Relaxed point defects in Ca2Sc2O5 (Pnma)

Each is one defect in a periodic cell, named by the atoms that it adds and removes. Nearby atoms may have rearranged, and its site needn't be the most stable one. Unless it was free, the lattice is the bulk crystal's, which may come from another functional.

N in place of one O atom (Ca32NO79Sc32, charge +1), loosely relaxed in r2SCAN:
144
Lattice="0 0 -11.4599 11.4566 0 -5.73 0 -14.8924 0" pbc="T T T"
O 10.243 -7.075 -15.533
O 10.277 -0.459 -15.512
O 10.978 -3.724 -15.072
O 8.812 -9.523 -14.886
O 8.823 -12.813 -14.833
Sc 8.976 -3.76 -14.628
Ca 11.142 -9.096 -14.46
Ca 11.129 -13.285 -14.394
Sc 8.578 -7.444 -14.326
Sc 8.595 -0.008 -14.326
Ca 6.021 -5.836 -14.213
Ca 6.017 -1.644 -14.214
Sc 8.197 -11.145 -14.005
O 8.334 -2.104 -13.801
O 8.334 -5.365 -13.742
O 6.197 -11.171 -13.574
O 6.92 -14.519 -13.138
O 6.899 -7.829 -13.14
O 9.762 -7.823 -12.658
O 4.069 -14.535 -12.643
O 9.785 -14.548 -12.619
O 4.029 -7.841 -12.646
O 3.349 -11.186 -12.195
O 9.075 -11.165 -12.184
O 11.21 -5.37 -12.051
O 5.444 -5.363 -12.022
O 5.536 -2.088 -12.001
O 11.186 -2.099 -11.974
Sc 11.087 -11.176 -11.773
Sc 5.346 -11.169 -11.74
Ca 3.126 -5.84 -11.565
Ca 3.246 -1.69 -11.574
Ca 8.882 -1.682 -11.633
Sc 5.732 -14.879 -11.467
Sc 5.705 -7.45 -11.463
Sc 11.446 -7.456 -11.485
Ca 8.898 -5.825 -11.546
Ca 2.571 -13.278 -11.406
Ca 8.31 -13.235 -11.394
Ca 2.528 -9.103 -11.368
Ca 8.283 -9.061 -11.366
Sc 0.118 -0.166 -11.378
Sc 6.118 -3.754 -11.151
Sc 0.347 -3.702 -11.183
N 0.124 -12.913 -11.011
O 6.003 -12.817 -10.879
O 0.198 -9.552 -10.936
O 5.975 -9.531 -10.894
O 2.353 -3.722 -10.744
O 8.122 -3.719 -10.718
O 1.657 -7.102 -10.282
O 7.385 -7.052 -10.28
O 1.735 -0.493 -10.275
O 7.461 -0.381 -10.318
O 4.525 -7.071 -9.783
O 10.245 -7.065 -9.81
O 4.594 -0.38 -9.758
O 10.348 -0.354 -9.639
O 10.985 -3.764 -9.334
O 5.24 -3.718 -9.327
O 3.063 -12.844 -9.181
O 3.099 -9.553 -9.167
O 8.817 -9.529 -9.174
O 8.895 -12.856 -9.096
Sc 3.228 -3.751 -8.915
Sc 8.987 -3.707 -8.891
Ca 5.424 -13.269 -8.676
Ca 11.283 -13.233 -8.687
Ca 5.416 -9.065 -8.698
Ca 11.143 -9.058 -8.733
Sc 8.544 -0.025 -8.749
Sc 2.847 -7.468 -8.609
Sc 8.574 -7.443 -8.609
Sc 2.885 -0.025 -8.589
Ca 0.289 -5.841 -8.527
Ca 6.016 -5.824 -8.507
Ca 0.309 -1.675 -8.429
Ca 5.998 -1.669 -8.45
Sc 2.476 -11.187 -8.297
Sc 8.174 -11.168 -8.326
O 2.589 -5.378 -8.058
O 8.338 -5.336 -8.041
O 2.653 -2.108 -8.012
O 8.364 -2.037 -8.03
O 0.47 -11.191 -7.883
O 6.162 -11.178 -7.894
O 1.199 -14.56 -7.401
O 1.167 -7.841 -7.43
O 6.899 -7.803 -7.412
O 7.083 -14.483 -7.342
O 4.115 -14.529 -6.945
O 4.03 -7.84 -6.924
O 9.769 -7.795 -6.944
O 3.331 -11.192 -6.464
O 8.908 -11.047 -6.476
O 11.063 -2.082 -6.373
O 10.492 -13.323 -6.309
O 5.426 -5.36 -6.321
O 11.212 -5.352 -6.28
O 5.56 -2.079 -6.245
Sc 10.958 -11.158 -6.134
Sc 5.336 -11.139 -6.045
Ca 3.126 -5.838 -5.859
Ca 8.893 -5.829 -5.845
Ca 3.21 -1.656 -5.817
Ca 8.78 -1.709 -5.781
Sc 5.765 -14.87 -5.708
Sc 11.44 -7.474 -5.744
Sc 5.701 -7.434 -5.732
Sc 0.017 -0.008 -5.704
Ca 2.596 -13.283 -5.62
Ca 8.255 -13.126 -5.561
Ca 2.553 -9.085 -5.639
Ca 8.265 -9.013 -5.629
Sc 0.387 -3.761 -5.43
Sc 6.095 -3.774 -5.416
O 0.272 -12.827 -5.196
O 5.945 -12.782 -5.158
O 0.244 -9.537 -5.192
O 5.954 -9.509 -5.174
O 8.105 -3.75 -4.998
O 2.393 -3.734 -5.005
O 1.658 -7.082 -4.553
O 1.712 -0.415 -4.556
O 7.375 -7.023 -4.54
O 7.436 -0.334 -4.541
O 4.523 -7.048 -4.054
O 4.57 -0.36 -4.056
O 5.265 -3.741 -3.586
O 3.051 -12.835 -3.387
O 3.127 -9.53 -3.448
Sc 3.262 -3.781 -3.18
Ca 5.421 -9.074 -2.967
Ca 5.414 -13.251 -2.948
Sc 2.852 -7.451 -2.872
Sc 2.88 -0.032 -2.867
Ca 0.274 -5.849 -2.76
Ca 0.385 -1.711 -2.812
Sc 2.484 -11.142 -2.565
O 2.584 -5.381 -2.3
O 2.692 -2.126 -2.309
O 0.48 -11.115 -2.189
O 1.192 -14.667 -1.684
O 1.171 -7.839 -1.691

N in place of one O atom (Ca32NO79Sc32, charge +3), loosely relaxed in r2SCAN:
144
Lattice="0 0 -11.4599 11.4566 0 -5.73 0 -14.8924 0" pbc="T T T"
O 10.7 -0.759 -15.758
O 10.263 -7.081 -15.512
O 8.944 -12.867 -14.97
O 10.95 -3.831 -14.971
O 8.861 -9.542 -14.885
Sc 8.943 -3.743 -14.622
Ca 11.17 -9.043 -14.424
Sc 8.498 -14.842 -14.272
Ca 11.185 -13.191 -14.349
Sc 8.59 -7.444 -14.32
Ca 6.015 -5.835 -14.211
Ca 6.024 -1.672 -14.237
Sc 8.257 -11.19 -14.074
O 8.314 -5.355 -13.751
O 8.396 -2.025 -13.797
O 6.265 -11.171 -13.62
O 6.892 -14.479 -13.166
O 6.938 -7.83 -13.123
O 9.781 -14.52 -12.708
O 9.812 -7.814 -12.658
O 3.996 -14.566 -12.647
O 4.086 -7.84 -12.646
O 9.079 -11.186 -12.231
O 3.398 -11.117 -12.211
O 5.478 -5.364 -12.012
O 11.209 -5.368 -11.985
O 5.498 -2.091 -12.033
Sc 5.404 -11.096 -11.798
Sc 11.077 -11.112 -11.783
O 11.184 -2.104 -11.847
Ca 8.897 -5.826 -11.563
Ca 3.235 -1.752 -11.627
Ca 3.175 -5.853 -11.545
Ca 8.874 -1.633 -11.539
Sc 5.686 -0.005 -11.478
Ca 8.261 -13.225 -11.378
Ca 8.326 -9.056 -11.369
Sc 0.016 -7.434 -11.436
Sc 5.753 -7.445 -11.449
Ca 2.808 -13.119 -11.329
Ca 2.589 -9.042 -11.346
Sc 6.132 -3.752 -11.158
Sc 0.42 -3.763 -11.011
O 5.844 -12.821 -10.949
O 0.265 -9.525 -10.892
O 6.043 -9.523 -10.869
O 0.439 -12.786 -10.825
O 2.424 -3.752 -10.705
O 8.135 -3.717 -10.735
N 0.395 -1.395 -10.706
O 7.417 -7.042 -10.261
O 7.338 -0.334 -10.279
O 1.676 -7.072 -10.235
O 4.33 -0.392 -9.881
O 4.545 -7.069 -9.78
O 10.28 -7.043 -9.767
O 10.249 -0.27 -9.806
O 5.277 -3.713 -9.325
O 8.79 -12.759 -9.196
O 3.141 -9.543 -9.164
O 8.874 -9.504 -9.165
O 10.992 -3.72 -9.226
O 3.064 -12.865 -9.083
Ca 11.126 -13.131 -8.856
Sc 3.283 -3.762 -8.872
Sc 8.972 -3.738 -8.899
Ca 5.445 -13.191 -8.715
Ca 5.446 -9.055 -8.687
Ca 11.17 -9.039 -8.668
Sc 8.548 -14.831 -8.637
Sc 2.881 -7.452 -8.576
Sc 8.606 -7.428 -8.592
Ca 6.042 -5.832 -8.492
Ca 6.021 -1.629 -8.516
Ca 0.284 -5.886 -8.436
Sc 2.928 0.001 -8.411
Sc 2.479 -11.139 -8.286
Sc 8.225 -11.103 -8.29
Ca 0.299 -1.875 -8.25
O 8.394 -2.027 -8.093
O 2.613 -5.366 -8.014
O 8.341 -5.342 -8.007
O 2.626 -2.079 -8.044
O 0.475 -11.132 -7.877
O 6.222 -11.165 -7.842
O 1.104 -14.647 -7.562
O 6.861 -14.506 -7.438
O 1.215 -7.845 -7.37
O 6.942 -7.828 -7.397
O 4.024 -14.54 -6.856
O 9.666 -14.385 -6.911
O 4.074 -7.846 -6.915
O 9.814 -7.787 -6.922
O 3.331 -11.151 -6.462
O 9.111 -11.135 -6.462
O 5.465 -5.363 -6.306
O 5.543 -2.069 -6.283
O 11.235 -5.323 -6.229
O 11.253 -1.996 -6.198
Sc 11.369 -14.497 -5.99
Sc 5.329 -11.117 -6.025
Sc 11.105 -11.139 -6.001
Ca 8.792 -1.624 -5.899
Sc 0.002 -14.883 -5.752
Ca 3.167 -5.842 -5.817
Ca 8.91 -5.816 -5.817
Ca 3.204 -1.694 -5.761
Ca 8.155 -13.14 -5.676
Sc 0.011 -7.446 -5.693
Sc 5.742 -7.442 -5.729
Sc 5.748 -0.009 -5.71
Ca 2.601 -13.198 -5.568
Ca 2.569 -9.052 -5.618
Ca 8.327 -9.031 -5.623
Sc 6.116 -3.757 -5.433
O 0.275 -12.806 -5.289
Sc 0.376 -3.787 -5.33
O 5.896 -12.802 -5.172
O 6.017 -9.522 -5.161
O 0.254 -9.53 -5.132
O 2.387 -3.744 -4.972
O 8.124 -3.697 -5.009
O 1.689 -0.361 -4.588
O 7.491 -0.314 -4.578
O 1.679 -7.061 -4.51
O 7.407 -7.046 -4.532
O 4.543 -7.064 -4.056
O 4.563 -0.379 -4.038
O 5.246 -3.725 -3.606
O 3.091 -12.797 -3.387
O 3.139 -9.528 -3.434
Sc 3.244 -3.752 -3.147
Ca 5.379 -13.207 -2.968
Ca 5.46 -9.056 -2.975
Sc 2.882 -7.447 -2.852
Ca 0.305 -1.586 -2.875
Sc 2.872 -0.001 -2.886
Ca 0.302 -5.833 -2.698
Sc 2.48 -11.122 -2.556
O 2.626 -5.368 -2.276
O 2.582 -2.072 -2.323
O 0.475 -11.158 -2.106
O 1.128 -14.454 -1.789
O 1.219 -7.826 -1.64

N in place of one O atom (Ca32NO79Sc32, atomic moments summing to 0.7 μB), loosely relaxed in r2SCAN:
144
Lattice="0 0 -11.4599 11.4566 0 -5.73 0 -14.8924 0" pbc="T T T"
O 10.272 -7.06 -15.51
O 10.264 -0.42 -15.496
O 10.984 -3.728 -15.053
O 8.841 -9.53 -14.897
O 8.797 -12.827 -14.848
Sc 8.975 -3.723 -14.626
Ca 11.094 -13.287 -14.378
Ca 11.151 -9.074 -14.418
Sc 8.592 -7.445 -14.329
Sc 8.576 -0.027 -14.319
Ca 6.029 -5.819 -14.225
Ca 6.01 -1.632 -14.219
Sc 8.2 -11.16 -14.021
O 8.344 -5.362 -13.766
O 8.325 -2.1 -13.749
O 6.197 -11.164 -13.597
O 6.906 -14.53 -13.139
O 6.913 -7.828 -13.144
O 4.062 -14.534 -12.657
O 4.051 -7.821 -12.651
O 9.774 -14.522 -12.641
O 9.775 -7.824 -12.649
O 3.343 -11.162 -12.202
O 9.067 -11.168 -12.193
O 5.487 -5.362 -12.022
O 11.21 -5.36 -12.026
O 5.485 -2.091 -12.012
O 11.205 -2.088 -12.015
Sc 5.345 -11.164 -11.765
Sc 11.074 -11.173 -11.761
Ca 3.174 -5.813 -11.565
Ca 8.894 -5.817 -11.563
Ca 3.179 -1.643 -11.569
Ca 8.895 -1.633 -11.551
Sc 5.731 -7.447 -11.463
Sc 5.735 -0.004 -11.456
Ca 2.591 -13.279 -11.396
Ca 8.295 -13.264 -11.359
Ca 2.578 -9.067 -11.357
Ca 8.294 -9.072 -11.361
Sc 0.022 -0.06 -11.437
Sc 0.386 -3.736 -11.155
Sc 6.121 -3.728 -11.154
N 0.211 -12.787 -10.927
O 5.974 -12.807 -10.907
O 0.272 -9.494 -10.883
O 5.976 -9.528 -10.898
O 2.395 -3.726 -10.729
O 8.125 -3.726 -10.723
O 7.41 -7.065 -10.279
O 1.687 -7.048 -10.282
O 1.688 -0.423 -10.273
O 7.418 -0.374 -10.273
O 4.545 -7.07 -9.782
O 10.271 -7.059 -9.787
O 4.546 -0.375 -9.778
O 10.278 -0.379 -9.773
O 5.26 -3.725 -9.325
O 10.986 -3.725 -9.328
O 3.088 -12.81 -9.18
O 8.846 -12.805 -9.155
O 3.104 -9.531 -9.153
O 8.842 -9.527 -9.163
Sc 3.254 -3.722 -8.897
Sc 8.981 -3.724 -8.891
Ca 5.422 -13.264 -8.702
Ca 11.168 -13.265 -8.679
Ca 5.42 -9.074 -8.695
Ca 11.164 -9.054 -8.729
Sc 8.6 -14.884 -8.588
Sc 2.862 -7.442 -8.599
Sc 8.594 -7.447 -8.597
Sc 2.861 0.001 -8.596
Ca 0.301 -5.817 -8.498
Ca 6.031 -5.82 -8.498
Ca 0.31 -1.642 -8.482
Ca 6.034 -1.626 -8.495
Sc 2.471 -11.174 -8.298
Sc 8.198 -11.165 -8.302
O 2.618 -5.359 -8.035
O 8.346 -5.362 -8.032
O 2.627 -2.086 -8.026
O 8.353 -2.08 -8.036
O 0.464 -11.181 -7.87
O 6.19 -11.168 -7.877
O 1.179 -14.519 -7.413
O 6.913 -14.513 -7.42
O 1.181 -7.818 -7.419
O 6.911 -7.825 -7.415
O 4.049 -14.507 -6.92
O 9.798 -14.498 -6.899
O 4.045 -7.818 -6.918
O 9.777 -7.833 -6.914
O 3.336 -11.177 -6.468
O 9.033 -11.148 -6.468
O 5.481 -5.36 -6.295
O 11.203 -5.362 -6.298
O 5.491 -2.083 -6.293
O 11.198 -2.115 -6.303
Sc 11.047 -11.055 -6.075
Sc 5.345 -11.175 -6.04
Ca 3.163 -5.816 -5.836
Ca 8.892 -5.819 -5.831
Ca 3.18 -1.628 -5.829
Ca 8.889 -1.628 -5.833
Sc 5.741 -14.882 -5.735
Sc 0.001 -7.441 -5.739
Sc 5.724 -7.443 -5.734
Sc 0.003 -0.004 -5.722
Ca 2.563 -13.266 -5.626
Ca 8.33 -13.25 -5.604
Ca 2.566 -9.076 -5.639
Ca 8.269 -9.066 -5.635
Sc 0.387 -3.724 -5.428
Sc 6.114 -3.723 -5.431
O 0.247 -12.811 -5.168
O 5.987 -12.806 -5.171
O 0.251 -9.527 -5.191
O 5.96 -9.53 -5.177
O 2.394 -3.725 -5.004
O 8.119 -3.724 -4.999
O 1.679 -7.068 -4.552
O 1.688 -0.384 -4.553
O 7.404 -7.065 -4.547
O 7.41 -0.384 -4.549
O 4.543 -7.061 -4.054
O 4.547 -0.375 -4.058
O 5.255 -3.726 -3.599
O 3.106 -12.808 -3.42
O 3.112 -9.526 -3.437
Sc 3.249 -3.732 -3.173
Ca 5.436 -13.266 -2.968
Ca 5.425 -9.072 -2.971
Sc 2.863 -7.446 -2.87
Sc 2.867 -0.006 -2.871
Ca 0.301 -5.816 -2.769
Ca 0.304 -1.632 -2.766
Sc 2.475 -11.16 -2.57
O 2.615 -5.364 -2.305
O 2.629 -2.092 -2.311
O 0.463 -11.135 -2.174
O 1.191 -14.541 -1.679
O 1.184 -7.821 -1.687
Sc 0.004 -7.434 -0.002

N in place of one O atom (Ca32NO79Sc32, charge +2, atomic moments summing to 0.7 μB), loosely relaxed in r2SCAN:
144
Lattice="0 0 -11.4599 11.4566 0 -5.73 0 -14.8924 0" pbc="T T T"
O 10.256 -7.088 -15.523
O 11.367 -0.453 -15.485
O 10.968 -3.706 -15.043
O 8.957 -12.867 -14.922
O 8.829 -9.548 -14.892
Sc 8.966 -3.716 -14.638
Ca 11.249 -13.232 -14.381
Ca 11.152 -9.061 -14.428
Sc 8.585 -7.446 -14.331
Sc 8.481 -14.818 -14.233
Ca 6.019 -5.837 -14.221
Ca 6.015 -1.675 -14.226
Sc 8.241 -11.198 -14.059
O 8.334 -5.349 -13.783
O 8.396 -2.019 -13.8
O 6.239 -11.174 -13.601
O 6.869 -14.462 -13.173
O 6.914 -7.81 -13.137
O 9.784 -14.542 -12.676
O 9.778 -7.839 -12.662
O 3.988 -14.52 -12.628
O 4.045 -7.824 -12.645
O 3.346 -11.175 -12.205
O 9.061 -11.178 -12.218
O 11.199 -5.374 -12.055
O 5.445 -5.352 -12.03
O 5.472 -2.078 -12.032
Sc 5.354 -11.135 -11.78
Sc 11.061 -11.129 -11.776
O 11.196 -2.127 -11.81
Ca 8.881 -5.841 -11.589
Ca 3.189 -1.672 -11.599
Sc 5.675 -14.875 -11.457
Sc 0.004 -7.457 -11.452
Sc 5.714 -7.436 -11.462
Sc 11.452 -7.446 -11.463
Ca 3.127 -5.823 -11.544
Ca 8.89 -1.647 -11.536
Sc 11.453 -14.885 -11.426
Ca 8.272 -13.23 -11.351
Ca 2.564 -9.069 -11.366
Ca 8.278 -9.065 -11.385
Ca 2.592 -13.198 -11.348
Sc 0.329 -3.652 -11.169
Sc 6.109 -3.74 -11.172
O 0.26 -12.838 -10.949
O 5.913 -12.807 -10.909
O 0.243 -9.538 -10.896
O 5.981 -9.522 -10.898
O 8.117 -3.746 -10.775
O 2.338 -3.668 -10.705
O 1.671 -7.09 -10.263
O 7.392 -7.055 -10.276
O 7.361 -0.342 -10.316
N 1.261 -0.5 -10.062
O 4.532 -7.063 -9.784
O 10.257 -7.052 -9.794
O 4.397 -0.396 -9.837
O 10.25 -0.318 -9.762
O 10.965 -3.783 -9.268
O 5.263 -3.73 -9.339
O 8.794 -12.779 -9.168
O 3.129 -9.544 -9.173
O 8.835 -9.517 -9.18
O 3.004 -12.868 -9.109
Sc 3.272 -3.759 -8.902
Sc 8.948 -3.76 -8.934
Ca 11.111 -13.17 -8.789
Ca 5.398 -13.225 -8.696
Ca 5.429 -9.064 -8.696
Ca 11.147 -9.053 -8.696
Sc 8.533 -14.862 -8.646
Sc 2.862 -7.461 -8.593
Sc 8.585 -7.441 -8.608
Ca 0.294 -5.84 -8.527
Ca 6.022 -5.834 -8.497
Ca 5.967 -1.634 -8.492
Sc 2.888 -0.032 -8.447
Sc 2.481 -11.145 -8.282
Sc 8.189 -11.124 -8.295
O 8.284 -2.077 -8.163
Ca 0.451 -1.918 -8.155
O 2.605 -5.369 -8.046
O 8.323 -5.359 -8.023
O 0.481 -11.152 -7.867
O 6.184 -11.174 -7.86
O 2.733 -2.133 -7.924
O 6.865 -14.513 -7.444
O 1.188 -7.835 -7.408
O 6.918 -7.834 -7.409
O 1.213 -14.563 -7.336
O 4.075 -14.533 -6.877
O 9.648 -14.478 -6.895
O 4.048 -7.842 -6.919
O 9.792 -7.797 -6.933
O 3.334 -11.173 -6.458
O 9.07 -11.138 -6.475
O 11.114 -2.025 -6.372
O 5.451 -5.371 -6.31
O 11.222 -5.336 -6.236
O 5.599 -2.069 -6.24
Sc 11.389 -14.798 -6.036
Sc 11.072 -11.157 -6.038
Sc 5.334 -11.144 -6.024
Ca 8.756 -1.706 -6.012
Ca 3.154 -5.838 -5.838
Ca 8.898 -5.829 -5.829
Sc 5.778 -14.88 -5.709
Ca 8.24 -13.176 -5.65
Sc 5.723 -7.451 -5.737
Ca 3.247 -1.673 -5.717
Ca 2.553 -13.252 -5.624
Ca 2.561 -9.065 -5.623
Ca 8.299 -9.046 -5.638
Sc 6.113 -3.776 -5.42
Sc 0.382 -3.827 -5.339
O 0.229 -12.795 -5.215
O 0.25 -9.526 -5.16
O 5.985 -9.527 -5.165
O 5.974 -12.796 -5.149
O 2.39 -3.752 -4.962
O 8.119 -3.728 -5.013
O 7.569 -0.332 -4.588
O 1.666 -7.062 -4.539
O 7.396 -7.061 -4.546
O 1.696 -0.389 -4.547
O 4.533 -7.065 -4.056
O 4.592 -0.374 -4.029
O 5.248 -3.731 -3.592
O 3.092 -12.797 -3.432
O 3.124 -9.53 -3.43
Sc 3.242 -3.768 -3.137
Ca 5.353 -13.2 -2.967
Ca 5.441 -9.064 -2.967
Sc 2.871 -14.887 -2.887
Sc 2.859 -7.445 -2.862
Ca 0.314 -1.667 -2.877
Ca 0.271 -5.858 -2.706
Sc 2.463 -11.144 -2.572
O 2.588 -5.376 -2.273
O 2.628 -2.082 -2.317
O 0.459 -11.152 -2.144
O 1.147 -14.472 -1.804
O 1.19 -7.84 -1.666

N in place of one O atom (Ca64NO159Sc64, charge -1), relaxed in r2SCAN:
288
Lattice="-11.4566 0 -11.4599 -11.4566 0 11.4599 -11.4566 14.8924 0" pbc="T T T"
O -20.508 11.163 -10.727
O -18.369 7.825 -9.779
O -24.124 14.496 -9.767
O -14.074 5.37 -9.153
O -14.141 2.072 -9.092
Sc -19.659 11.175 -8.896
Ca -11.786 1.674 -8.708
Ca -17.489 5.821 -8.696
Sc -20.049 7.451 -8.593
Ca -16.883 9.075 -8.492
Ca -22.607 13.278 -8.512
Sc -14.722 3.74 -8.279
O -20.293 9.532 -8.033
O -20.289 12.803 -8.023
O -16.728 3.733 -7.852
O -10.978 3.746 -7.815
O -10.272 0.392 -7.408
O -16.002 7.067 -7.408
O -13.153 0.362 -6.891
O -7.407 0.376 -6.909
O -18.865 7.07 -6.912
O -13.14 7.073 -6.907
O -13.86 3.732 -6.449
O -23.161 9.535 -6.293
O -17.43 9.533 -6.29
O -23.155 12.811 -6.294
O -17.432 12.804 -6.292
Sc -17.579 3.725 -6.02
Sc -11.852 3.731 -6.01
Ca -19.744 9.083 -5.831
Ca -14.017 9.079 -5.829
Ca -25.471 13.261 -5.821
Ca -19.751 13.271 -5.835
Sc -11.458 0.004 -5.737
Sc -5.728 -0.001 -5.731
Sc -17.185 7.45 -5.727
Sc -11.457 7.45 -5.726
Sc -22.914 7.453 -5.728
Ca -14.63 1.628 -5.634
Ca -8.901 1.634 -5.642
Ca -20.356 5.823 -5.631
Ca -14.623 5.825 -5.622
Sc -22.526 11.175 -5.434
Sc -16.796 11.172 -5.427
O -16.941 2.086 -5.166
O -11.215 2.087 -5.161
O -16.939 5.366 -5.164
O -11.213 5.372 -5.154
O -26.248 11.167 -4.992
O -20.521 11.174 -4.997
O -14.791 11.166 -4.997
O -21.232 7.835 -4.549
O -15.503 7.828 -4.542
O -26.96 14.511 -4.541
O -21.234 14.515 -4.542
O -24.1 7.84 -4.052
O -18.365 7.835 -4.048
O -12.64 7.829 -4.043
O -29.819 14.505 -4.047
O -24.092 14.509 -4.041
O -18.369 14.512 -4.049
O -23.384 11.175 -3.602
O -17.656 11.169 -3.598
O -19.799 2.084 -3.428
O -14.07 2.085 -3.429
O -8.347 2.088 -3.434
O -19.797 5.375 -3.435
O -14.071 5.362 -3.424
O -8.345 5.36 -3.434
Sc -25.389 11.17 -3.162
Sc -19.661 11.178 -3.168
Sc -13.936 11.167 -3.162
Ca -17.492 1.625 -2.961
Ca -11.755 1.626 -2.966
Ca -6.028 1.629 -2.972
Ca -23.212 5.823 -2.965
Ca -17.49 5.817 -2.961
Ca -11.759 5.817 -2.958
Sc -14.319 0.001 -2.865
Sc -8.59 0.007 -2.866
Sc -14.32 7.446 -2.86
Sc -8.594 7.443 -2.867
Sc -20.049 7.452 -2.866
Sc -14.323 14.882 -2.864
Ca -22.611 9.084 -2.76
Ca -16.882 9.078 -2.759
Ca -11.153 9.078 -2.757
Ca -28.341 13.263 -2.758
Ca -22.606 13.266 -2.764
Ca -16.886 13.264 -2.758
Sc -20.435 3.731 -2.572
Sc -14.702 3.721 -2.564
Sc -8.971 3.723 -2.563
O -26.029 9.534 -2.303
O -20.291 9.541 -2.306
O -14.566 9.526 -2.299
O -26.021 12.808 -2.302
O -20.291 12.814 -2.301
O -14.586 12.792 -2.304
O -5.274 3.727 -2.152
O -22.427 3.76 -2.189
O -16.704 3.723 -2.134
O -10.979 3.722 -2.129
O -15.996 0.38 -1.678
O -10.269 0.386 -1.677
O -4.553 0.377 -1.696
O -21.728 7.092 -1.685
O -16.001 7.065 -1.679
O -10.27 7.058 -1.678
O -1.69 0.312 -1.208
O -18.86 0.382 -1.187
O -13.133 0.385 -1.182
O -7.405 0.389 -1.185
O -24.595 7.083 -1.184
O -18.863 7.077 -1.185
O -13.136 7.057 -1.181
O -7.407 7.065 -1.185
O -19.555 3.743 -0.749
O -13.844 3.722 -0.732
O -8.11 3.722 -0.731
O -28.888 9.531 -0.56
O -17.423 9.534 -0.556
O -11.699 9.512 -0.555
O -23.166 9.553 -0.566
O -28.883 12.807 -0.559
O -23.159 12.815 -0.561
O -17.435 12.81 -0.559
O -11.712 12.759 -0.555
Sc -17.565 3.722 -0.302
Sc -11.838 3.721 -0.298
Sc -6.095 3.717 -0.307
Sc -23.292 3.759 -0.314
Ca -25.474 9.08 -0.102
Ca -19.742 9.086 -0.104
Ca -14.013 9.076 -0.096
Ca -8.29 9.075 -0.102
Ca -31.222 13.272 -0.111
Ca -25.475 13.267 -0.101
Ca -19.734 13.276 -0.099
Ca -13.982 13.255 -0.098
Sc -17.192 0.002 0.002
Sc -11.452 0.003 0.002
Sc -5.701 0.015 -0.002
Sc -22.913 0.091 0.032
Sc -17.184 7.446 0.003
Sc -11.453 7.441 0.003
Sc -5.726 7.445 0
Sc -22.909 7.454 0.008
Ca -14.622 1.627 0.103
Ca -8.886 1.631 0.105
Ca -3.07 1.632 0.13
Ca -20.386 1.666 0.111
Ca -26.072 5.815 0.1
Ca -20.358 5.819 0.1
Ca -14.621 5.813 0.105
Ca -8.885 5.813 0.107
Sc -28.257 11.171 0.304
Sc -22.524 11.179 0.304
Sc -16.791 11.178 0.302
Sc -11.067 11.158 0.312
N -22.709 2.111 0.542
O -16.927 2.086 0.562
O -11.204 2.087 0.567
O -5.453 2.087 0.558
O -22.651 5.431 0.574
O -16.934 5.363 0.564
O -11.203 5.355 0.568
O -5.483 5.363 0.562
O -26.249 11.172 0.734
O -20.516 11.179 0.731
O -14.791 11.16 0.743
O -26.963 7.832 1.188
O -15.499 7.823 1.184
O -9.772 7.822 1.185
O -21.225 7.864 1.187
O -32.678 14.467 1.199
O -26.955 14.513 1.184
O -21.229 14.517 1.185
O -15.504 14.498 1.189
O -24.1 7.85 1.687
O -18.363 7.827 1.684
O -12.637 7.817 1.685
O -29.813 14.506 1.688
O -24.093 14.514 1.681
O -18.365 14.523 1.678
O -29.105 11.167 2.138
O -23.382 11.178 2.136
O -17.657 11.169 2.131
O -11.927 11.163 2.147
O -19.764 2.081 2.312
O -14.071 2.085 2.305
O -8.334 2.091 2.305
O -19.808 5.367 2.305
O -14.069 5.358 2.307
O -8.348 5.363 2.313
Sc -25.389 11.171 2.565
Sc -19.662 11.174 2.562
Sc -13.932 11.17 2.572
Ca -17.481 1.627 2.763
Ca -11.757 1.629 2.769
Ca -6.005 1.629 2.759
Ca -23.212 5.812 2.761
Ca -17.493 5.813 2.766
Ca -11.755 5.812 2.771
Sc -20.052 0.002 2.855
Sc -14.318 -0.001 2.866
Sc -8.585 0.009 2.867
Sc -14.32 7.444 2.867
Sc -25.774 7.451 2.866
Sc -20.05 7.452 2.862
Sc -14.324 14.876 2.877
Ca -22.607 9.085 2.97
Ca -16.879 9.077 2.965
Ca -11.155 9.076 2.968
Ca -28.338 13.262 2.968
Ca -22.607 13.271 2.972
Ca -16.889 13.263 2.968
Sc -20.448 3.713 3.142
Sc -14.702 3.72 3.172
Sc -8.975 3.721 3.173
O -26.028 9.536 3.432
O -20.291 9.538 3.431
O -14.565 9.525 3.428
O -26.02 12.808 3.427
O -20.289 12.814 3.423
O -14.586 12.79 3.448
O -16.705 3.725 3.599
O -10.982 3.72 3.609
O -15.997 0.377 4.049
O -10.271 0.387 4.048
O -16.003 7.064 4.047
O -10.274 7.071 4.049
O -4.558 0.362 4.06
O -21.731 7.077 4.051
O -13.132 0.38 4.543
O -7.41 0.381 4.55
O -18.868 7.068 4.546
O -13.139 7.068 4.548
O -19.573 3.724 4.977
O -13.843 3.72 5.002
O -8.127 3.727 5.007
O -23.159 9.536 5.175
O -17.429 9.53 5.168
O -23.156 12.806 5.165
O -17.438 12.802 5.172
Sc -17.573 3.72 5.424
Sc -11.839 3.718 5.445
Ca -19.748 9.072 5.627
Ca -14.019 9.077 5.631
Ca -25.468 13.261 5.63
Ca -19.746 13.259 5.629
Sc -11.453 0.001 5.746
Sc -17.186 7.446 5.728
Sc -17.188 14.888 5.735
Ca -14.615 1.622 5.839
Ca -8.896 1.626 5.837
Ca -20.359 5.808 5.818
Ca -14.623 5.815 5.833
Sc -22.525 11.175 6.04
Sc -16.796 11.169 6.031
O -16.935 2.085 6.286
O -11.212 2.08 6.307
O -16.941 5.361 6.286
O -11.214 5.372 6.283
O -20.517 11.163 6.458
O -21.232 7.827 6.915
O -15.506 7.827 6.913
O -26.962 14.501 6.903
O -21.221 14.509 6.9
O -18.368 7.828 7.411
O -24.1 14.502 7.404
O -23.388 11.164 7.864
O -17.652 11.166 7.862
O -14.078 2.079 8.039
O -14.078 5.369 8.031
Sc -19.661 11.163 8.29
Ca -11.756 1.639 8.544
Ca -17.487 5.818 8.489
Sc -14.32 7.447 8.596
Sc -20.054 14.889 8.597
Ca -16.882 9.076 8.698
Ca -22.628 13.268 8.74
Sc -14.715 3.722 8.895
O -20.286 12.796 9.146
O -20.295 9.524 9.157
O -10.266 0.329 9.759
O -16.003 7.069 9.778
O -13.889 3.737 10.715
